Relaxed structures from a DFT study of interstitial H in amorphous In-Sn-Zn oxide (In:Sn:Zn = 3:1:2)

They can include metastable forms and reference structures, such as a clean host or a free molecule. Learned potentials proposed many of the starting structures, and made any amorphous part.

A periodic cell (HIn30O85Sn10Zn20, charge +1), relaxed in r2SCAN:
146
Lattice="12.2777 0 0 0 12.2777 0 0 0 12.2777" pbc="T T T"
O 0.738 1.727 0.001
In 11.835 10.219 0.043
O 4.148 12.155 0.053
O 10.641 2.591 0.24
Zn 2.507 6.024 0.164
O 4.46 6.436 0.161
Zn 5.728 7.91 0.276
O 8.879 4.547 0.439
O 7.874 1.477 0.495
Zn 5.449 4.821 0.452
O 2.304 4.203 0.584
O 4.385 9.384 0.572
O 11.043 12.061 0.709
O 1.703 10.598 0.76
O 4.774 3.124 1.044
O 1.665 7.467 1.174
O 9.711 7.027 1.317
Zn 7.563 12.005 1.302
Sn 11.862 7.065 1.436
O 11.89 4.979 1.482
O 6.955 8.713 1.458
In 9.03 8.961 1.645
O 2.518 1.187 1.673
In 9.111 2.581 1.787
O 11.557 9.076 1.828
In 0.289 1.588 2.128
O 6.405 5.112 2.143
In 8.454 5.716 2.266
O 8.809 10.919 2.335
In 2.945 3.481 2.427
Zn 4.199 0.55 2.495
O 6.024 12.023 2.482
Zn 5.935 3.12 2.618
In 5.483 9.866 2.611
Zn 10.566 11.757 2.647
Zn 2.778 7.413 2.845
In 1.842 10.573 2.906
O 0.379 12.013 3.028
O 10.517 1.49 3.058
O 9.609 4.182 3.208
O 3.385 5.487 3.195
O 7.516 2.364 3.282
O 1.004 3.12 3.39
Zn 5.437 6.203 3.441
O 11.858 6.754 3.442
O 4.594 8.036 3.362
O 3.759 11.126 3.424
O 4.328 2.356 3.557
In 11.635 4.653 3.594
O 9.383 8.447 3.785
O 1.587 8.707 3.824
In 11.516 8.757 4.043
Zn 6.749 0.638 4.164
O 7.712 5.935 4.288
O 6.612 9.707 4.449
O 10.806 10.751 4.46
Zn 7.867 3.917 4.595
In 8.641 10.319 4.629
O 8.346 0.01 4.991
Zn 0.042 11.881 5.002
Zn 3.157 5.79 5.102
In 9.832 1.397 5.159
O 1.612 10.894 5.32
In 8.732 7.278 5.448
O 6.007 3.935 5.485
O 5.093 6.454 5.509
In 5.387 8.497 5.522
In 3.559 11.77 5.505
O 5.433 0.616 5.635
O 12.225 4.542 5.558
In 4.454 2.562 5.691
In 1.151 2.862 5.686
O 11.872 1.295 5.836
O 2.639 1.39 5.915
O 8.551 2.784 5.957
Sn 1.845 8.937 5.956
O 3.777 9.65 6.048
O 2.978 4.142 6.083
O 2.02 6.92 6.136
O 12.133 8.64 6.08
Zn 0.093 6.296 6.453
O 8.825 9.168 6.457
O 10.401 6.734 6.559
Sn 6.103 5.332 6.883
O 7.584 6.654 7.276
O 9.699 0.883 7.45
In 10.614 8.967 7.499
Zn 5.707 0.492 7.689
O 5.449 8.588 7.715
O 3.937 11.817 7.659
O 10.034 3.995 7.813
In 11.677 0.568 7.915
O 4.539 2.238 7.907
Sn 8.541 2.587 7.958
O 1.297 2.969 7.963
In 2.499 4.847 8.031
O 2.087 9.219 8.004
O 6.999 4.01 8.218
O 1.267 12.126 8.18
In 2.691 1.28 8.26
O 4.613 5.516 8.285
Sn 4.02 9.913 8.299
O 0.614 5.717 8.409
In 9.644 6.012 8.358
O 11.163 10.765 8.396
Zn 8.919 11.644 8.381
O 7.389 0.832 8.579
In 11.8 3.828 8.902
In 7.141 8.19 8.905
O 10.907 7.666 9.121
O 8.199 10.005 9.139
H 6.633 10.613 9.153
In 0.881 10.417 9.293
O 5.692 10.91 9.259
In 5.274 3.427 9.439
O 11.543 1.827 9.598
O 8.508 2.762 10.039
O 3.249 4.182 10.01
O 8.386 6.809 9.976
Zn 0.476 7.062 9.985
O 10.179 4.898 10.232
O 3.263 10.184 10.23
In 4.499 6.432 10.252
O 9.47 0.072 10.515
O 5.722 8.154 10.52
O 2.737 1.457 10.559
O 5.811 1.81 10.634
In 8.102 4.732 10.741
O 2.476 7.017 10.66
Sn 7.665 1.082 10.774
O 0.338 4.193 10.828
O 6.029 4.868 10.838
Zn 10.022 7.657 10.902
O 0.58 9.016 10.858
Zn 8.716 10.517 10.953
O 0.466 11.775 10.957
Sn 1.95 3.173 11.231
In 5.151 10.624 11.299
Sn 11.186 0.98 11.359
O 7.096 11.45 11.647
O 11.59 6.659 11.72
In 2.516 8.871 11.846
O 9.847 9.343 11.893
Sn 10.967 4.576 12.038
Sn 2.145 0.145 12.128
Zn 4.869 1.622 12.232

A periodic cell (HIn30O85Sn10Zn20, charge +1), relaxed in HSE06:
146
Lattice="12.2777 0 0 0 12.2777 0 0 0 12.2777" pbc="T T T"
O 0.72 1.728 0.033
In 11.833 10.211 0.038
O 4.118 12.181 0.043
O 10.62 2.592 0.22
Zn 2.531 6.034 0.18
O 4.482 6.427 0.155
Zn 5.73 7.94 0.228
O 8.886 4.565 0.429
O 7.895 1.476 0.504
Zn 5.476 4.818 0.455
O 4.385 9.401 0.525
O 2.315 4.204 0.591
O 11.031 12.039 0.69
O 1.707 10.605 0.761
O 4.78 3.128 1.057
O 1.655 7.469 1.165
O 9.705 7.024 1.347
Zn 7.551 11.999 1.298
Sn 11.854 7.065 1.423
O 6.942 8.737 1.444
O 11.894 4.987 1.465
In 9.015 8.95 1.641
O 2.517 1.191 1.677
In 9.129 2.566 1.796
O 11.552 9.063 1.806
In 0.306 1.585 2.155
O 6.416 5.132 2.163
In 8.476 5.691 2.288
O 8.801 10.9 2.323
In 2.947 3.494 2.433
Zn 4.197 0.561 2.514
O 6.02 12.013 2.49
Zn 5.936 3.134 2.634
In 5.496 9.865 2.619
Zn 10.556 11.75 2.63
Zn 2.736 7.431 2.858
In 1.856 10.593 2.896
O 0.392 12.012 3.019
O 10.526 1.474 3.062
O 9.653 4.159 3.17
O 3.363 5.499 3.211
O 7.522 2.373 3.284
O 1.013 3.122 3.386
Zn 5.371 6.22 3.397
O 11.87 6.756 3.42
O 4.569 8.06 3.354
O 3.757 11.136 3.435
O 4.32 2.378 3.565
In 11.655 4.66 3.574
O 9.386 8.442 3.789
O 1.565 8.75 3.812
In 11.515 8.757 4.02
Zn 6.757 0.635 4.174
O 7.802 5.894 4.317
O 6.62 9.679 4.449
O 10.803 10.746 4.424
Zn 7.872 3.901 4.619
In 8.648 10.3 4.623
Zn 0.034 11.866 4.987
O 8.358 12.266 4.984
Zn 3.168 5.793 5.139
In 9.835 1.373 5.168
O 1.619 10.914 5.335
O 5.995 3.934 5.505
O 12.229 4.524 5.532
O 5.11 6.462 5.498
In 8.765 7.27 5.459
In 5.37 8.503 5.519
In 3.554 11.775 5.514
O 5.417 0.63 5.635
In 4.442 2.57 5.697
In 1.137 2.849 5.7
O 11.861 1.272 5.853
O 2.637 1.401 5.92
Sn 1.828 8.964 5.947
O 8.577 2.766 5.968
O 3.766 9.651 6.039
O 2.964 4.141 6.107
O 1.992 6.96 6.086
O 12.122 8.685 6.052
Zn 0.115 6.266 6.453
O 8.863 9.158 6.451
O 10.425 6.727 6.574
Sn 6.103 5.338 6.881
O 7.573 6.658 7.264
O 9.694 0.877 7.471
In 10.642 8.966 7.495
Zn 5.693 0.508 7.687
O 5.45 8.615 7.699
O 3.933 11.813 7.658
O 10.037 3.99 7.839
In 11.661 0.544 7.937
O 4.515 2.243 7.923
Sn 8.544 2.588 7.961
O 1.286 2.949 7.971
O 2.086 9.24 7.989
In 2.508 4.786 8.067
O 6.995 4 8.192
O 1.26 12.144 8.214
In 2.684 1.275 8.264
O 4.616 5.5 8.285
Sn 4.015 9.911 8.289
O 0.641 5.681 8.411
In 9.674 6.011 8.364
O 11.2 10.745 8.402
Zn 8.855 11.658 8.379
O 7.378 0.851 8.579
In 11.799 3.806 8.919
In 7.139 8.18 8.884
O 10.933 7.663 9.11
O 8.171 10.004 9.137
H 6.613 10.599 9.169
In 0.9 10.424 9.303
O 5.676 10.897 9.266
In 5.301 3.424 9.43
O 11.534 1.811 9.609
O 8.404 6.801 9.942
O 8.484 2.774 10.031
O 3.256 4.165 10.026
Zn 0.49 7.05 9.988
O 10.189 4.894 10.238
O 3.264 10.172 10.21
In 4.5 6.406 10.256
O 9.457 0.089 10.527
O 5.737 8.09 10.479
O 2.715 1.471 10.59
O 5.821 1.819 10.636
In 8.117 4.743 10.74
O 2.491 7.018 10.667
Sn 7.672 1.1 10.792
O 0.332 4.172 10.838
O 6.049 4.853 10.832
Zn 10.033 7.669 10.883
O 0.591 9.03 10.863
Zn 8.705 10.529 10.949
O 0.472 11.782 10.973
Sn 1.942 3.177 11.254
In 5.122 10.682 11.291
Sn 11.184 0.978 11.372
O 7.079 11.475 11.635
O 11.578 6.656 11.721
In 2.518 8.876 11.835
O 9.834 9.343 11.888
Sn 10.959 4.572 12.043
Sn 2.121 0.156 12.149
Zn 4.83 1.652 12.203

A periodic cell (HIn30O85Sn10Zn20, net moment 1 μB), relaxed in r2SCAN:
146
Lattice="12.2777 0 0 0 12.2777 0 0 0 12.2777" pbc="T T T"
O 0.746 1.733 0.013
O 4.174 12.092 0.032
In 11.85 10.219 0.055
Zn 2.455 6.024 0.167
O 4.401 6.434 0.203
O 10.642 2.605 0.28
O 8.848 4.541 0.431
Zn 5.762 7.878 0.355
O 7.856 1.474 0.536
Zn 5.41 4.822 0.479
H 7.022 6.828 0.484
O 2.269 4.205 0.599
O 4.419 9.33 0.555
O 1.712 10.579 0.795
O 11.096 12.081 0.752
O 4.734 3.089 1.026
O 1.639 7.47 1.195
O 9.687 7.04 1.336
Zn 7.531 11.963 1.282
O 6.953 9.017 1.371
O 11.855 4.995 1.496
Sn 11.835 7.081 1.457
In 9.051 8.993 1.642
O 2.521 1.155 1.665
In 9.104 2.569 1.819
O 11.541 9.095 1.861
In 0.281 1.579 2.132
O 6.354 5.011 2.185
In 8.399 5.706 2.227
In 2.929 3.487 2.433
O 8.815 10.953 2.355
Zn 4.187 0.561 2.516
O 6.014 12.05 2.499
Zn 5.923 3.041 2.582
In 5.428 9.911 2.632
Zn 10.58 11.762 2.676
Zn 2.778 7.415 2.846
In 1.815 10.567 2.941
O 10.507 1.493 3.099
O 0.389 12.034 3.085
O 9.576 4.194 3.208
O 3.351 5.483 3.206
O 7.505 2.349 3.314
O 4.614 8.017 3.325
O 0.991 3.112 3.394
O 3.736 11.133 3.441
Zn 5.422 6.144 3.475
O 11.832 6.76 3.463
O 4.306 2.358 3.565
In 11.608 4.654 3.606
O 9.365 8.462 3.77
O 1.584 8.699 3.856
In 11.492 8.751 4.104
Zn 6.751 0.636 4.186
O 7.67 5.962 4.235
O 6.579 9.716 4.45
O 10.796 10.763 4.475
Zn 7.837 3.93 4.602
In 8.619 10.325 4.613
O 8.322 0.003 5.072
Zn 3.105 5.785 5.109
Zn 0.032 11.875 5.055
In 9.821 1.391 5.201
In 8.716 7.275 5.429
O 1.606 10.891 5.359
O 6.007 3.94 5.527
O 5.043 6.424 5.494
In 5.375 8.464 5.512
In 3.554 11.76 5.547
O 5.419 0.618 5.643
O 12.21 4.536 5.565
In 4.448 2.572 5.699
In 1.133 2.852 5.712
O 11.855 1.286 5.891
O 2.638 1.387 5.931
O 8.55 2.803 5.973
Sn 1.825 8.933 5.997
O 3.782 9.646 6.043
O 2.956 4.133 6.087
O 12.101 8.672 6.142
O 1.979 6.911 6.154
O 8.81 9.18 6.411
Zn 0.044 6.308 6.483
O 10.378 6.724 6.537
Sn 6.084 5.366 6.909
O 7.603 6.624 7.202
O 9.676 0.888 7.498
In 10.52 9.04 7.596
Zn 5.704 0.467 7.69
O 5.379 8.375 7.685
O 3.978 11.802 7.709
O 10.008 4.033 7.84
O 4.543 2.241 7.912
In 11.659 0.54 7.983
Sn 8.53 2.623 7.98
O 1.288 2.987 7.982
In 2.481 4.856 8.039
O 2.141 9.193 8.024
O 6.986 4.034 8.248
O 1.295 12.168 8.22
In 2.706 1.301 8.28
O 4.587 5.48 8.307
In 9.539 6.069 8.331
Sn 4.078 9.868 8.319
Zn 8.712 11.668 8.292
O 0.604 5.723 8.422
O 11.326 10.752 8.414
O 7.354 0.84 8.588
In 11.775 3.865 8.91
In 7.027 8.542 8.993
O 10.902 7.643 9.118
O 8.639 9.91 9.05
O 5.807 10.509 9.218
In 0.981 10.423 9.32
In 5.259 3.428 9.45
O 11.558 1.857 9.625
O 8.306 6.912 9.935
O 3.218 4.172 10.024
Zn 0.442 7.082 9.995
O 8.477 2.8 10.059
O 10.127 4.963 10.249
In 4.488 6.427 10.272
O 3.198 10.213 10.255
O 9.496 0.141 10.565
O 2.77 1.47 10.606
O 5.807 1.8 10.631
O 5.665 8.132 10.594
In 8.056 4.822 10.734
O 2.455 7.005 10.667
Sn 7.674 1.111 10.812
O 0.301 4.205 10.848
O 5.982 4.858 10.862
Zn 9.978 7.68 10.872
O 0.586 9.014 10.88
Zn 8.802 10.575 10.892
O 0.483 11.781 10.984
Sn 1.918 3.175 11.242
In 5.195 10.571 11.223
Sn 11.206 1.003 11.39
O 7.139 11.456 11.596
O 11.557 6.68 11.741
In 2.529 8.861 11.857
O 9.86 9.367 11.902
Sn 10.925 4.6 12.049
Sn 2.168 0.115 12.133
Zn 4.808 1.594 12.193

A periodic cell (HIn30O85Sn10Zn20, net moment 1 μB), relaxed in HSE06:
146
Lattice="12.2777 0 0 0 12.2777 0 0 0 12.2777" pbc="T T T"
O 0.706 1.72 0.028
In 11.863 10.199 0.003
O 4.14 12.114 0
Zn 2.499 6.016 0.131
O 10.597 2.605 0.236
O 4.435 6.385 0.187
Zn 5.697 7.845 0.348
O 8.833 4.575 0.408
Zn 5.413 4.755 0.449
O 7.862 1.473 0.527
O 2.275 4.204 0.594
O 4.632 9.459 0.662
O 11.028 12.01 0.683
O 1.746 10.556 0.774
O 4.717 3.062 1.047
O 1.695 7.483 1.155
O 9.832 6.953 1.321
Zn 7.497 11.987 1.286
Sn 11.918 7.037 1.413
O 11.899 4.957 1.465
O 2.492 1.163 1.649
O 7.238 7.929 1.595
In 9.26 8.913 1.615
In 9.09 2.601 1.799
O 11.572 9.059 1.798
In 0.276 1.609 2.142
O 6.351 5.047 2.151
In 8.395 5.759 2.2
O 8.737 10.815 2.258
In 2.903 3.533 2.445
H 6.912 8.098 2.493
O 5.967 12.054 2.506
Zn 4.151 0.657 2.552
Zn 5.906 3.105 2.611
Zn 10.515 11.762 2.599
In 5.204 10.031 2.691
Zn 2.738 7.422 2.866
In 1.765 10.602 2.914
O 0.36 12.055 3.039
O 10.474 1.477 3.055
O 9.588 4.216 3.164
O 3.332 5.504 3.237
O 7.493 2.367 3.294
O 4.583 8.049 3.295
O 0.986 3.122 3.395
O 11.951 6.748 3.417
Zn 5.366 6.112 3.467
O 3.641 11.239 3.478
O 4.274 2.417 3.582
In 11.607 4.668 3.582
O 9.421 8.401 3.743
O 1.574 8.759 3.838
In 11.525 8.712 4.083
Zn 6.74 0.679 4.195
O 7.695 5.957 4.218
O 6.611 9.563 4.253
O 10.778 10.728 4.349
In 8.624 10.278 4.534
Zn 7.853 3.944 4.587
Zn 12.254 11.851 5.002
O 8.335 12.239 4.964
In 9.799 1.376 5.172
Zn 3.106 5.802 5.163
In 8.735 7.25 5.417
O 1.575 10.921 5.382
O 5.984 3.953 5.508
O 12.193 4.523 5.54
O 5.051 6.444 5.486
In 5.377 8.477 5.495
O 5.386 0.634 5.635
In 3.497 11.792 5.596
In 4.423 2.595 5.712
In 1.103 2.852 5.724
O 11.827 1.264 5.865
O 2.622 1.417 5.951
O 8.548 2.787 5.951
Sn 1.811 8.977 5.989
O 3.789 9.667 6.004
O 2.932 4.144 6.118
O 1.941 6.972 6.105
O 12.087 8.739 6.116
O 8.812 9.172 6.344
Zn 0.063 6.277 6.483
O 10.398 6.724 6.515
Sn 6.085 5.361 6.895
O 7.619 6.587 7.17
O 9.658 0.884 7.468
In 10.507 9.044 7.562
Zn 5.685 0.505 7.677
O 5.41 8.414 7.661
O 3.976 11.799 7.732
O 9.996 4.025 7.85
O 4.51 2.248 7.92
In 11.64 0.538 7.959
Sn 8.525 2.614 7.957
O 1.261 2.969 7.983
O 2.162 9.242 8.007
In 2.49 4.796 8.087
O 6.97 3.999 8.207
O 1.277 12.185 8.229
In 2.683 1.31 8.303
O 4.599 5.476 8.303
In 9.546 6.064 8.298
Sn 4.095 9.868 8.321
Zn 8.692 11.675 8.283
O 0.628 5.694 8.42
O 11.319 10.753 8.377
O 7.345 0.846 8.574
In 11.759 3.846 8.919
In 7.031 8.542 9.014
O 8.633 9.904 9.021
O 10.91 7.639 9.064
O 5.809 10.479 9.241
In 0.956 10.435 9.286
In 5.28 3.421 9.438
O 11.531 1.831 9.61
O 8.319 6.888 9.904
O 8.464 2.793 10.031
O 3.227 4.145 10.039
Zn 0.464 7.066 9.961
O 10.146 4.969 10.245
In 4.527 6.416 10.259
O 3.257 10.15 10.279
O 9.479 0.145 10.541
O 2.734 1.473 10.616
O 5.819 1.794 10.621
O 5.742 8.076 10.641
In 8.082 4.802 10.701
O 2.513 7.026 10.653
Sn 7.683 1.115 10.81
O 0.289 4.161 10.843
O 6.015 4.843 10.845
Zn 10.021 7.634 10.825
O 0.603 9.023 10.833
Zn 8.821 10.573 10.867
O 0.493 11.775 10.984
In 5.198 10.638 11.218
Sn 1.905 3.168 11.258
Sn 11.19 0.998 11.382
O 7.152 11.442 11.61
O 11.632 6.657 11.7
In 2.528 8.867 11.828
O 9.861 9.322 11.855
Sn 10.921 4.598 12.045
Sn 2.144 0.123 12.141
Zn 4.781 1.61 12.158

A periodic cell (HIn30O85Sn10Zn20, charge -1), relaxed in r2SCAN:
146
Lattice="12.2777 0 0 0 12.2777 0 0 0 12.2777" pbc="T T T"
O 4.176 12.059 0.028
In 11.849 10.223 0.062
Zn 2.468 6.016 0.185
O 4.401 6.391 0.22
O 10.669 2.606 0.298
O 8.871 4.523 0.408
Zn 5.865 7.83 0.384
O 7.873 1.456 0.542
Zn 5.404 4.79 0.525
O 2.238 4.195 0.611
O 4.372 9.295 0.579
H 7.133 6.744 0.794
O 1.697 10.576 0.792
O 11.128 12.101 0.763
O 4.693 3.031 1.005
O 1.639 7.463 1.203
O 9.731 7.08 1.345
O 6.944 9.281 1.25
Zn 7.519 11.91 1.272
O 11.852 5.005 1.503
Sn 11.833 7.096 1.468
In 8.988 9.008 1.627
O 2.499 1.115 1.662
In 9.095 2.586 1.819
O 11.59 9.121 1.881
In 0.281 1.578 2.119
In 8.287 5.765 2.11
O 6.293 4.852 2.26
In 2.928 3.49 2.435
O 8.855 10.985 2.381
Zn 4.175 0.542 2.494
O 6.007 12.073 2.503
Zn 5.909 2.922 2.561
In 5.423 9.909 2.6
Zn 10.601 11.776 2.691
Zn 2.815 7.418 2.829
In 1.802 10.56 2.932
O 10.51 1.524 3.112
O 0.385 12.04 3.103
O 9.51 4.255 3.174
O 3.338 5.479 3.212
O 7.518 2.304 3.325
O 4.653 7.992 3.324
O 0.982 3.111 3.389
O 3.728 11.119 3.437
Zn 5.451 6.1 3.506
O 11.838 6.767 3.48
O 4.273 2.332 3.569
In 11.556 4.663 3.597
O 9.356 8.479 3.755
O 1.614 8.693 3.862
In 11.483 8.758 4.101
Zn 6.758 0.607 4.191
O 7.612 6.016 4.181
O 6.578 9.729 4.436
Zn 7.82 3.947 4.544
O 10.802 10.765 4.511
In 8.621 10.334 4.606
Zn 3.092 5.788 5.103
Zn 0.036 11.88 5.073
O 8.313 12.274 5.135
In 9.808 1.402 5.199
In 8.704 7.27 5.398
O 1.606 10.891 5.37
O 6.008 3.947 5.526
O 12.194 4.537 5.548
O 5.021 6.427 5.519
In 5.382 8.466 5.495
In 3.556 11.757 5.54
O 5.414 0.623 5.642
In 4.445 2.578 5.69
In 1.127 2.858 5.699
O 11.852 1.294 5.897
O 2.634 1.388 5.936
O 8.555 2.841 5.956
Sn 1.833 8.929 5.993
O 3.789 9.645 6.04
O 2.952 4.136 6.089
O 12.106 8.658 6.138
O 1.98 6.904 6.17
O 8.808 9.17 6.398
Zn 0.037 6.311 6.467
O 10.368 6.72 6.513
Sn 6.077 5.369 6.913
O 7.611 6.611 7.181
O 9.68 0.906 7.498
In 10.517 9.046 7.583
Zn 5.7 0.487 7.683
O 5.396 8.389 7.678
O 3.987 11.803 7.709
O 10.011 4.041 7.837
O 4.542 2.255 7.907
In 11.66 0.541 7.987
Sn 8.528 2.637 7.966
O 1.288 2.996 7.975
In 2.483 4.871 8.043
O 2.149 9.195 8.018
O 6.985 4.041 8.25
O 1.299 12.176 8.232
In 2.707 1.311 8.271
O 4.593 5.487 8.33
In 9.539 6.078 8.319
Sn 4.086 9.871 8.331
Zn 8.688 11.68 8.252
O 0.598 5.728 8.417
O 11.343 10.75 8.396
O 7.353 0.854 8.567
In 11.775 3.871 8.912
In 7.028 8.554 9.006
O 8.642 9.931 9.029
O 10.901 7.651 9.107
In 0.991 10.418 9.321
O 5.804 10.492 9.252
In 5.259 3.442 9.453
O 11.569 1.862 9.624
O 8.314 6.921 9.925
O 8.487 2.804 10.049
O 3.214 4.161 10.021
Zn 0.447 7.079 10.001
O 10.136 4.974 10.245
In 4.502 6.424 10.321
O 3.196 10.201 10.255
O 9.514 0.152 10.566
O 2.794 1.466 10.611
O 5.823 1.81 10.612
O 5.701 8.12 10.627
In 8.061 4.832 10.735
O 2.457 6.997 10.665
Sn 7.686 1.12 10.817
O 0.306 4.202 10.846
O 5.992 4.844 10.888
Zn 9.993 7.682 10.877
O 0.583 9.013 10.881
Zn 8.809 10.587 10.877
O 0.482 11.777 10.976
Sn 1.923 3.17 11.247
In 5.223 10.496 11.276
Sn 11.215 1.011 11.392
O 7.147 11.481 11.558
O 11.574 6.68 11.736
In 2.527 8.846 11.865
O 9.866 9.382 11.897
Sn 2.171 0.094 12.124
Zn 4.774 1.567 12.13
Sn 10.934 4.606 12.05
O 0.76 1.728 12.273

A periodic cell (HIn30O85Sn10Zn20, charge -1), relaxed in HSE06:
146
Lattice="12.2777 0 0 0 12.2777 0 0 0 12.2777" pbc="T T T"
O 0.742 1.728 0.025
O 4.147 12.071 0.013
In 11.846 10.215 0.058
Zn 2.479 6.02 0.188
O 4.41 6.375 0.207
O 10.646 2.611 0.275
O 8.881 4.539 0.399
Zn 5.864 7.833 0.362
Zn 5.422 4.782 0.519
O 4.371 9.303 0.547
O 7.893 1.465 0.552
O 2.244 4.193 0.618
O 11.114 12.08 0.745
H 7.156 6.717 0.777
O 1.695 10.574 0.79
O 4.691 3.028 1.012
O 1.634 7.46 1.195
O 6.938 9.251 1.277
Zn 7.516 11.92 1.279
O 9.733 7.08 1.367
O 11.852 5.01 1.487
Sn 11.828 7.095 1.453
In 8.982 8.996 1.626
O 2.493 1.096 1.662
In 9.114 2.582 1.828
O 11.589 9.105 1.858
In 0.311 1.572 2.146
In 8.296 5.757 2.111
O 6.295 4.865 2.268
In 2.937 3.521 2.446
O 8.849 10.965 2.37
Zn 4.173 0.549 2.508
O 6.005 12.065 2.512
Zn 5.906 2.939 2.57
In 5.442 9.905 2.618
Zn 10.591 11.775 2.675
Zn 2.793 7.428 2.842
In 1.821 10.577 2.918
O 10.524 1.518 3.113
O 9.537 4.246 3.149
O 0.396 12.033 3.092
O 3.331 5.492 3.237
O 7.521 2.314 3.322
O 4.644 8.008 3.331
O 0.998 3.113 3.383
O 3.733 11.122 3.446
Zn 5.439 6.114 3.502
O 11.852 6.768 3.457
O 4.262 2.35 3.572
In 11.568 4.672 3.576
O 9.365 8.475 3.759
O 1.601 8.733 3.849
In 11.488 8.757 4.075
Zn 6.767 0.613 4.198
O 7.654 6.001 4.181
O 6.59 9.711 4.448
O 10.802 10.758 4.475
Zn 7.824 3.944 4.553
In 8.634 10.32 4.605
Zn 3.111 5.794 5.145
Zn 0.03 11.865 5.057
O 8.336 12.263 5.11
In 9.813 1.396 5.206
In 8.729 7.26 5.398
O 1.617 10.91 5.383
O 5.989 3.948 5.534
O 12.194 4.515 5.519
O 5.04 6.439 5.529
In 5.372 8.477 5.501
In 3.556 11.758 5.547
O 5.4 0.638 5.638
In 4.432 2.585 5.691
In 1.117 2.849 5.707
O 11.845 1.275 5.905
O 2.633 1.396 5.939
O 8.572 2.833 5.963
Sn 1.821 8.954 5.982
O 3.78 9.646 6.034
O 2.938 4.135 6.115
O 1.951 6.944 6.123
O 12.099 8.702 6.108
O 8.844 9.157 6.393
Zn 0.054 6.281 6.459
O 10.386 6.708 6.513
Sn 6.079 5.363 6.915
O 7.624 6.576 7.156
O 9.681 0.913 7.514
In 10.546 9.044 7.565
Zn 5.69 0.513 7.676
O 5.411 8.431 7.67
O 3.99 11.798 7.706
O 4.516 2.26 7.92
O 10.007 4.037 7.862
In 11.655 0.537 8
Sn 8.527 2.636 7.97
O 1.269 2.973 7.978
O 2.147 9.221 8.002
In 2.489 4.808 8.081
O 6.97 4.016 8.223
In 2.699 1.305 8.264
O 4.594 5.475 8.331
In 9.545 6.078 8.308
Sn 4.077 9.876 8.332
Zn 8.679 11.695 8.279
O 1.29 12.189 8.264
O 0.621 5.693 8.417
O 11.353 10.745 8.393
O 7.348 0.872 8.562
In 11.767 3.858 8.928
In 7.014 8.572 9.024
O 8.611 9.942 9.046
O 10.911 7.649 9.085
In 0.997 10.424 9.327
O 5.773 10.482 9.284
In 5.279 3.437 9.448
O 11.56 1.85 9.637
O 8.323 6.912 9.899
O 8.46 2.817 10.043
O 3.214 4.137 10.035
Zn 0.454 7.069 9.998
O 10.143 4.972 10.249
O 3.183 10.19 10.241
In 4.505 6.406 10.322
O 9.5 0.172 10.581
O 2.774 1.475 10.646
O 5.831 1.818 10.617
O 5.707 8.076 10.605
In 8.073 4.848 10.74
O 2.468 6.998 10.665
Sn 7.688 1.141 10.839
O 0.302 4.183 10.854
O 6.008 4.835 10.874
Zn 10.001 7.691 10.854
O 0.586 9.022 10.88
Zn 8.796 10.602 10.893
O 0.485 11.782 10.989
Sn 1.912 3.167 11.271
In 5.195 10.53 11.282
Sn 11.211 1.011 11.405
O 7.13 11.504 11.566
O 11.565 6.678 11.734
In 2.526 8.847 11.855
O 9.858 9.38 11.894
Sn 10.927 4.603 12.049
Sn 2.149 0.095 12.14
Zn 4.727 1.586 12.097
